Relaxed structures: Pnma YF3(111) on Immm RbO(011)

1 cell of YF3(111) on 3 of RbO(011), with [10-1] along [31-1]; the film is strained by +0.7% and −4.5% in the plane and +1.9% along its normal. The learned potential PET-MAD placed the film on the substrate, for up to three pairs of terminations. DFT then relaxed up to 6 Å on each side of the interface, with the rest of the substrate held and the rest of the film rigid, and the same atoms of each slab alone.

The interface (72 F, 24 O, 24 Rb and 24 Y atoms), relaxed in r2SCAN+rVV10:
144
Lattice="-6.21 -4.6033 0 6.21 -4.6033 0 0 0 50.4" pbc="T T F"
Rb -0.013 -7.579 6.636
Rb -2.083 -2.975 6.636
Rb 2.057 -2.975 6.636
O -4.156 -4.752 7.192
O -0.016 -4.752 7.192
O 4.124 -4.752 7.192
O -4.157 -3.763 8.34
O -0.017 -3.763 8.34
O 4.123 -3.763 8.34
Rb -2.082 -5.559 8.882
Rb 2.059 -5.559 8.882
Rb -0.011 -0.956 8.882
Rb -4.14 -3.698 11.203
Rb 0 -3.698 11.203
Rb 4.14 -3.698 11.203
O -2.07 -5.503 11.74
O 2.07 -5.503 11.74
O 0 -0.9 11.74
O 0 -9.127 12.896
O -2.07 -4.524 12.896
O 2.07 -4.524 12.896
Rb 0 -6.329 13.432
Rb -2.07 -1.726 13.432
Rb 2.07 -1.725 13.432
Rb 0 -9.058 15.744
Rb -2.07 -4.454 15.744
Rb 2.07 -4.454 15.744
O 0 -6.26 16.281
O -2.07 -1.656 16.281
O 2.07 -1.656 16.281
O -4.14 -5.28 17.437
O 0 -5.28 17.437
O 4.14 -5.28 17.437
Rb 0.005 -2.472 17.922
Rb -2.067 -7.088 17.968
Rb 2.066 -7.105 17.952
Rb 0.034 -5.15 20.297
Rb -4.248 -5.303 20.427
Rb 4.296 -5.282 20.354
O -2.104 -7.076 20.726
O 2.146 -7.061 20.678
O 0.061 -2.482 21.468
O -2.132 -6.04 21.809
O 2.186 -6.026 21.76
Rb 0.005 -7.537 22.497
Rb -2.247 -3.441 22.594
O 0.038 -1.601 22.652
Rb 2.403 -3.541 22.751
F -4.712 -4.224 24.213
F 0.179 -3.754 24.51
F 4.987 -4.349 24.759
Y 0.092 -1.53 24.78
F -0.147 -6.554 25.075
F -3.764 -6.181 25.296
F -1.987 -2.438 25.254
F 2.516 -4.162 25.629
Y -3.521 -3.88 25.919
Y -2.034 -7.378 26.084
F -1.713 -5.033 26.239
Y 0.565 -4.89 26.372
F 2.126 -6.523 26.8
F -5.367 -4.501 26.941
F 0.495 -2.711 26.894
F 4.441 -4.436 27.547
F -0.404 -6.792 27.585
F -3.069 -6.645 28.127
F -2.894 -3.68 28.07
F 1.963 -4.502 28.234
Y 3.371 -6.119 28.699
F -0.459 -4.347 28.761
F -0.589 -1.511 28.835
Y -0.08 -8.479 28.984
Y 1.118 -2.793 29.309
F -4.569 -5.152 29.491
F 1.536 -6.933 29.668
Y -2.339 -5.099 29.764
F -0.919 -6.741 30.116
F 4.159 -4.611 30.171
F -2.115 -2.897 30.3
F 1.542 -4.478 30.824
F 2.878 -2.323 30.771
F 0.325 -8.512 31.291
F 0.258 -2.196 31.42
F -0.884 -4.697 31.503
Y 0.574 -6.321 31.825
F -3.348 -4.49 31.937
F 2.793 -6.24 32.051
Y 3.281 -3.997 32.221
Y -1.742 -2.958 32.605
F 4.955 -5.32 32.776
F -1.326 -7.069 32.889
Y -5.246 -5.238 33.002
F 2.419 -2.262 33.328
F 1.275 -4.761 33.406
F 1.211 -7.651 33.535
F -0.006 -2.473 34.006
F -1.342 -4.629 34.059
F 3.651 -4.06 34.526
F -3.768 -4.847 34.738
F -2.626 -2.346 34.655
Y -2.31 -6.472 35.06
F -0.022 -0.037 35.172
F -0.092 -6.39 35.286
Y 0.397 -4.147 35.456
Y 1.584 -7.712 35.84
F 2.07 -5.47 36.011
F 2 -2.616 36.124
Y 4.29 -5.389 36.237
F -1.61 -4.911 36.641
F -0.465 -2.412 36.563
F -1.674 -7.802 36.77
F -2.89 -2.624 37.241
F -4.226 -4.779 37.294
F 0.767 -4.21 37.761
F 0.699 -7.1 37.89
F -0.443 -0.394 37.973
Y 1.018 -2.013 38.309
F 3.309 -4.783 38.405
F -2.961 -6.533 38.535
Y -2.476 -4.285 38.721
Y -1.264 -7.862 39.05
F -0.777 -5.615 39.239
F -0.835 -2.789 39.371
Y 1.448 -5.553 39.484
F -3.293 -2.538 39.825
F -4.481 -5.05 39.915
F 1.713 -3.372 39.99
F 0.409 -7.319 40.521
F 5.327 -4.918 40.51
F -2.033 -4.416 41.001
F -2.212 -7.2 41.104
F 2.928 -5.165 41.332
Y -1.831 -2.234 41.704
F 0.519 -4.903 41.796
F 0.417 -2.139 41.815
Y -5.441 -4.347 42.008
Y 2.16 -3.326 42.197
F -3.742 -2.975 42.474
Y -1.432 -5.758 42.678
F -3.75 -5.637 42.686
F 5.159 -5.233 43.042
F -0.02 -7.272 43.227
F -1.264 -3.743 43.421
F 3.574 -2.889 43.737

The strained slab of Pnma YF3(111) alone (72 F and 24 Y atoms), relaxed in r2SCAN+rVV10:
96
Lattice="-6.21 -4.6033 0 6.21 -4.6033 0 0 0 33.6" pbc="T T F"
F -4.912 -4.249 7.12
F -0.053 -3.39 7.453
F 4.906 -4.451 7.643
F -0.269 -6.486 7.822
F -3.789 -6.092 8.178
Y 0.107 -1.365 8.166
F 2.414 -4.136 8.396
Y -3.496 -3.791 8.647
Y -2.089 -7.371 8.842
F -1.75 -4.973 9.025
F -1.851 -2.214 9.049
Y 0.498 -4.878 9.161
F 1.952 -6.556 9.519
F -5.334 -4.519 9.745
F 0.704 -2.696 9.851
F -0.449 -6.799 10.347
F 4.472 -4.405 10.321
F -3.051 -6.67 10.929
F -3.044 -3.749 10.851
F 1.969 -4.577 11.021
Y 3.429 -6.174 11.355
F -0.494 -4.334 11.469
F -0.558 -1.504 11.606
Y -0.079 -8.464 11.8
Y 1.149 -2.828 12.119
F -4.582 -5.184 12.3
F 1.559 -6.934 12.428
Y -2.353 -5.103 12.539
F -0.906 -6.729 12.897
F 4.174 -4.623 12.943
F -2.1 -2.91 13.072
F 2.894 -2.336 13.543
F 1.557 -4.491 13.595
F 0.34 -8.525 14.063
F 0.273 -2.209 14.192
F -0.869 -4.709 14.274
Y 0.59 -6.334 14.596
F -3.333 -4.503 14.709
F 2.808 -6.252 14.822
Y 3.296 -4.01 14.993
Y -1.727 -2.971 15.376
F 4.97 -5.333 15.547
F -1.311 -7.082 15.66
Y -5.23 -5.251 15.773
F 2.434 -2.275 16.099
F 1.29 -4.774 16.178
F 1.226 -7.664 16.306
F -1.327 -4.641 16.831
F 0.009 -2.486 16.778
F 3.666 -4.072 17.298
F -2.611 -2.359 17.427
F -3.753 -4.86 17.509
Y -2.295 -6.484 17.831
F -0.007 -0.05 17.944
F -0.076 -6.403 18.057
Y 0.412 -4.16 18.228
Y 1.599 -7.724 18.611
F 2.086 -5.483 18.782
F 2.015 -2.629 18.895
Y 4.305 -5.402 19.008
F -0.45 -2.425 19.334
F -1.594 -4.924 19.413
F -1.658 -7.814 19.541
F -2.875 -2.637 20.013
F -4.211 -4.792 20.066
F 0.782 -4.223 20.533
F 0.715 -7.113 20.662
F -0.427 -0.407 20.744
Y 1.033 -2.025 21.08
F 3.325 -4.795 21.177
F -2.945 -6.546 21.307
Y -2.461 -4.297 21.492
Y -1.248 -7.875 21.821
F -0.762 -5.628 22.011
F -0.82 -2.802 22.142
Y 1.463 -5.566 22.256
F -3.278 -2.55 22.597
F -4.466 -5.063 22.686
F 1.728 -3.385 22.761
F 0.424 -7.332 23.293
F 5.343 -4.931 23.281
F -2.018 -4.428 23.773
F -2.197 -7.213 23.876
F 2.943 -5.178 24.104
Y -1.815 -2.246 24.476
F 0.535 -4.916 24.568
F 0.433 -2.151 24.587
Y -5.426 -4.36 24.779
Y 2.175 -3.339 24.968
F -3.727 -2.988 25.246
Y -1.417 -5.771 25.449
F -3.734 -5.65 25.457
F 5.174 -5.245 25.813
F -0.005 -7.285 25.998
F -1.248 -3.755 26.192
F 3.589 -2.902 26.509
